Relaxed surfaces of HfO2 (P63/mmc)

Miller indices refer to the conventional cell with roughly a = 3.1 Å, c = 9.3 Å. A slab's termination, or an adsorbate's site, needn't be the most stable one. Unless it was free, the lattice is the bulk crystal's, which may come from another functional.

A (10-11) slab (10 Hf and 20 O atoms), relaxed in r2SCAN+rVV10 with the first 12 atoms held:
30
Lattice="3.1103 0 0 1.5551 9.3601 0 0 0 27.6706" pbc="T T F"
Hf 1.555 0.338 11.471
O 1.555 8.345 12.002
O 1.555 3.536 12.432
O 3.11 1.173 12.659
O 1.555 5.724 13.089
Hf 3.11 4.372 13.62
Hf 1.555 8.923 14.05
O 3.11 7.57 14.581
O 3.11 2.761 15.011
O 1.555 0.398 15.239
O 3.11 4.949 15.669
Hf 1.555 3.597 16.2
O 3.11 1.513 7.133
O 1.555 6.652 8.078
Hf 3.11 1.412 8.875
Hf 3.11 7.027 9.109
O 3.11 3.545 9.305
O 3.11 9.04 9.43
O 1.555 1.941 10.244
Hf 1.555 4.117 10.516
O 3.11 5.656 10.501
O 1.555 7.638 17.169
Hf 3.11 9.177 17.154
O 1.555 1.993 17.427
O 1.555 4.254 18.241
O 3.11 0.39 18.365
Hf 1.555 6.267 18.561
Hf 3.11 2.522 18.796
O 3.11 6.642 19.593
O 3.11 2.421 20.538

A (0001) slab (4 Hf and 8 O atoms), relaxed in r2SCAN+rVV10:
12
Lattice="3.1103 0 0 -1.5551 2.6936 0 0 0 30.7312" pbc="T T F"
O 1.555 0.898 7.489
Hf 0 1.796 8.639
O 1.555 0.898 9.782
O 0 1.796 11.981
Hf 1.555 0.898 13.124
O 0 1.796 14.266
O 1.555 0.898 16.465
Hf 0 1.796 17.607
O 1.555 0.898 18.75
O 0 1.796 20.949
Hf 1.555 0.898 22.092
O 0 1.796 23.242

A (11-21) slab (16 Hf and 32 O atoms), relaxed in r2SCAN+rVV10 with the first 18 atoms held:
48
Lattice="5.3871 0 0 2.6936 9.0981 0 0 0 27.0627" pbc="T T F"
Hf 3.591 6.093 11.331
O 7.183 7.218 11.526
O 0.898 0.285 11.901
Hf 4.489 1.411 12.097
O 0.898 2.536 12.292
O 4.489 4.701 12.668
Hf 6.285 5.827 12.863
O 4.489 6.952 13.058
O 3.591 0.019 13.434
Hf 1.796 1.145 13.629
O 3.591 2.27 13.824
O 1.796 4.435 14.2
Hf 3.591 5.561 14.395
O 7.183 6.687 14.59
O 3.591 8.851 14.966
Hf 4.489 0.879 15.161
O 0.898 2.005 15.357
O 4.489 4.169 15.732
O 6.063 5.301 7.521
Hf 4.423 6.137 8.134
O 3.586 4.359 8.205
O 2.073 2.481 8.49
Hf 4.024 2.371 8.843
Hf 1.63 4.516 9.08
O 2.659 6.585 9.11
O 5.023 0.633 9.391
O 5.022 8.929 9.552
O 5.546 3.243 9.762
Hf 6.703 8.004 9.797
O 5.235 6.159 9.929
Hf 1.406 1.515 10.339
O 3.294 2.185 10.698
O 2.127 4.783 11.069
O 4.791 6.619 15.509
Hf 6.165 5.374 15.947
O 3.367 2.035 16.401
O 6.355 8.568 16.388
Hf 1.812 0.897 17.022
O 2.559 5.825 16.998
Hf 4.802 3.027 17.543
O 5.19 0.87 17.579
Hf 2.432 7.802 17.823
O 5.698 4.922 17.865
O 4.287 8.246 18.004
O 1.395 2.675 18.093
Hf 2.131 4.802 18.701
O 3.692 3.624 19.005
O 2.109 6.66 19.391
